Relaxed crystal structures

K2ReF6 (P-3m1), relaxed in PBE:
{"group": "P-3m1", "cell": {"a": 5.98, "c": 4.721}, "sites": [["K", "2d", "1/3", "2/3", 0.2966], ["Re", "1a", 0, 0, 0], ["F", "6i", 0.1612, 0.8388, 0.7751]]}

KPdF3 (Pnma), relaxed in PBE:
{"group": "Pnma", "cell": {"a": 6.075, "b": 8.607, "c": 6.081}, "sites": [["K", "4c", 0.0191, 0.25, 0.9973], ["Pd", "4b", 0, 0, 0.5], ["F", "4c", 0.4933, 0.25, 0.045], ["F", "8d", 0.2765, 0.0234, 0.7234]]}

KVF3 (Pm-3m), relaxed in PBE:
{"group": "Pm-3m", "cell": {"a": 4.17}, "sites": [["K", "1b", 0.5, 0.5, 0.5], ["V", "1a", 0, 0, 0], ["F", "3d", 0.5, 0, 0]]}

KFeF4 (Cmcm), relaxed in PBE:
{"group": "Cmcm", "cell": {"a": 3.996, "b": 12.38, "c": 7.783}, "sites": [["K", "4c", 0, 0.7282, 0.25], ["Fe", "4a", 0, 0, 0], ["F", "4b", 0, 0.5, 0], ["F", "4c", 0, 0.9641, 0.25], ["F", "8f", 0, 0.15, 0.0488]]}

KFe2F7 (Immm), relaxed in PBE:
{"group": "Immm", "cell": {"a": 3.942, "b": 20.118, "c": 7.737}, "sites": [["K", "4h", 0, 0.264, 0.5], ["Fe", "8l", 0, 0.0949, 0.2492], ["F", "4i", 0, 0, 0.2972], ["F", "8l", 0, 0.1881, 0.2072], ["F", "8l", 0, 0.4049, 0.2516], ["F", "4g", 0, 0.0775, 0], ["F", "4h", 0, 0.1144, 0.5]]}

VReF6 (R-3), relaxed in PBE:
{"group": "R-3", "cell": {"a": 5.486, "c": 13.903}, "sites": [["Re", "3a", 0, 0, 0], ["V", "3b", 0, 0, 0.5], ["F", "18f", 0.241, -0.0897, 0.0826]]}

KFe2F7 (I4/mmm), relaxed in PBE:
{"group": "I4/mmm", "cell": {"a": 3.984, "c": 17.311}, "sites": [["K", "2b", 0, 0, 0.5], ["Fe", "4e", 0, 0, 0.1271], ["F", "2a", 0, 0, 0], ["F", "4e", 0, 0, 0.2291], ["F", "8g", 0, 0.5, 0.1099]]}

KAgF3 (Pnma), relaxed in PBE:
{"group": "Pnma", "cell": {"a": 6.401, "b": 8.599, "c": 6.149}, "sites": [["K", "4c", 0.044, 0.25, 0.9925], ["Ag", "4b", 0, 0, 0.5], ["F", "4c", 0.4862, 0.25, 0.0543], ["F", "8d", 0.3096, 0.0292, 0.7232]]}
